Relaxed structures from a DFT study of Cl substituting for Al at the Σ5 (310)[001] symmetric tilt grain boundary in θ-CuAl2

They can include metastable forms and reference structures, such as a clean host or a free molecule. Learned potentials proposed many of the starting structures, and made any amorphous part.

A slab (Al111ClCu56), relaxed in r2SCAN with the first 28 atoms held:
168
Lattice="9.5995 0 0 -2.3999 9.4891 0 0 0 38.23" pbc="T T F"
Cu -1.171 4.779 16.171
Cu 1.175 4.779 16.171
Cu 3.628 4.779 16.171
Cu 5.974 4.779 16.171
Al 2.402 2.585 16.505
Al 7.201 2.585 16.505
Al 0.002 8.845 16.641
Al 4.801 8.845 16.641
Al 0.002 6.408 18.136
Al 4.801 6.408 18.136
Cu 1.198 1.093 18.152
Cu 3.605 1.093 18.152
Cu 5.998 1.093 18.152
Cu 8.405 1.093 18.152
Al 0.002 3.423 18.158
Al 4.801 3.423 18.158
Al 2.402 5.254 18.166
Al 7.201 5.254 18.166
Al 2.402 8.339 18.163
Al 7.201 8.339 18.163
Al 0.002 8.835 19.67
Al 4.801 8.835 19.67
Al 2.402 2.576 19.808
Al 7.201 2.576 19.808
Cu -1.171 4.767 20.154
Cu 1.176 4.767 20.154
Cu 3.628 4.767 20.154
Cu 5.975 4.767 20.154
Al 2.412 0.14 6.519
Al 7.211 0.142 6.519
Al 0.008 6.916 6.59
Al 4.81 6.917 6.59
Cu -1.178 4.749 6.794
Cu 1.202 4.75 6.792
Cu 3.622 4.75 6.794
Cu 6.002 4.751 6.792
Al 2.413 8.763 7.141
Al 7.212 8.763 7.141
Al 0.011 2.618 7.186
Al 4.811 2.619 7.187
Al 2.409 3.215 8.35
Al 2.413 6.344 8.289
Al 7.213 6.344 8.289
Al 7.209 3.215 8.35
Cu 1.215 0.979 8.628
Cu 3.605 0.979 8.628
Cu 6.014 0.979 8.628
Cu 8.404 0.979 8.629
Al 0.017 5.066 9.024
Al 4.816 5.066 9.024
Al 0.011 8.247 8.977
Al 4.811 8.248 8.977
Al 0.005 2.604 10.168
Al 4.805 2.603 10.168
Al 2.411 8.931 10.276
Al 7.21 8.931 10.276
Cu -1.19 6.698 10.548
Cu 1.217 6.699 10.549
Cu 3.61 6.698 10.548
Cu 6.016 6.699 10.549
Al 2.411 4.452 10.76
Al 7.211 4.452 10.76
Al 2.407 1.225 10.881
Al 7.206 1.226 10.88
Al 0.007 5.128 12.144
Al 4.806 5.127 12.143
Al 0.008 8.325 12.116
Al 4.808 8.326 12.115
Cu 1.206 2.886 12.4
Cu 3.602 2.886 12.404
Cu 6.005 2.886 12.401
Cu 8.402 2.886 12.404
Al 0.003 0.638 12.689
Al 4.803 0.638 12.689
Al 2.411 6.976 12.779
Al 7.212 6.976 12.779
Al 2.399 4.54 13.942
Al 7.2 4.54 13.943
Al 2.402 1.351 14.064
Al 7.202 1.351 14.065
Cu -1.194 8.602 14.37
Cu 1.201 8.601 14.369
Cu 3.606 8.603 14.369
Cu 6 8.6 14.368
Al 0.001 6.34 14.541
Al 4.801 6.34 14.541
Al 0.004 3.155 14.628
Al 4.803 3.155 14.628
Al 0 0.771 15.908
Al 4.799 0.77 15.909
Al 2.402 6.985 15.893
Al 7.2 6.984 15.893
Al 0.002 0.751 20.405
Al 4.8 0.75 20.406
Al 2.4 6.973 20.434
Al 7.203 6.973 20.434
Al 0.007 3.137 21.678
Al 4.807 3.136 21.68
Al 0.003 6.324 21.788
Al 4.8 6.323 21.786
Cu -1.193 8.584 21.954
Cu 1.201 8.586 21.958
Cu 3.606 8.587 21.952
Cu 5.999 8.585 21.954
Al 2.406 1.328 22.245
Al 7.203 1.327 22.248
Al 2.406 4.525 22.381
Al 7.201 4.526 22.383
Al 2.41 6.957 23.548
Al 7.211 6.955 23.549
Al 0.009 0.613 23.639
Al 4.807 0.612 23.648
Cu 1.209 2.853 23.896
Cu 3.607 2.851 23.897
Cu 6.013 2.851 23.902
Cu 8.408 2.857 23.898
Al 0.013 5.107 24.173
Al 4.81 5.105 24.167
Al 0.006 8.303 24.211
Al 4.806 8.318 24.207
Al 2.415 1.215 25.462
Al 7.209 1.214 25.468
Al 2.41 4.439 25.505
Al 7.216 4.439 25.519
Cu -1.176 6.684 25.8
Cu 1.211 6.686 25.799
Cu 3.611 6.698 25.779
Cu 6.015 6.698 25.774
Al 0.014 2.577 26.134
Al 4.81 2.562 26.137
Al 2.406 8.926 26.091
Al 7.223 8.924 26.079
Al 4.82 5.011 27.232
Al 0.013 5.01 27.321
Al 4.81 8.235 27.434
Al 0.025 8.205 27.501
Cu 1.234 0.96 27.706
Cu 3.615 0.968 27.747
Cu 8.398 0.973 27.712
Cu 6.009 0.981 27.759
Al 2.412 3.192 27.884
Al 7.21 3.204 27.912
Al 2.398 6.403 28.02
Al 7.227 6.38 28.002
Al 7.208 8.823 29.189
Al 0.013 2.499 29.265
Al 2.424 8.802 29.272
Al 4.814 2.492 29.445
Cu 3.625 4.744 29.406
Cu 5.998 4.772 29.436
Cu 1.214 4.704 29.542
Cu -1.193 4.728 29.57
Al 4.766 6.999 29.826
Al 0.051 6.921 29.91
Al 2.449 0.655 30.027
Al 7.188 0.721 30.049
Al 2.542 3.171 31.108
Al 2.446 6.177 31.137
Al 7.167 6.304 31.081
Al 7.071 3.235 31.162
Cu -1.205 8.46 31.393
Cu 6.027 8.502 31.392
Cu 1.215 8.384 31.494
Cu 3.619 8.433 31.484
Al 0.053 1.153 31.651
Al 0.024 3.847 31.668
Al 4.791 4.715 31.709
Cl 2.408 9.366 33.171
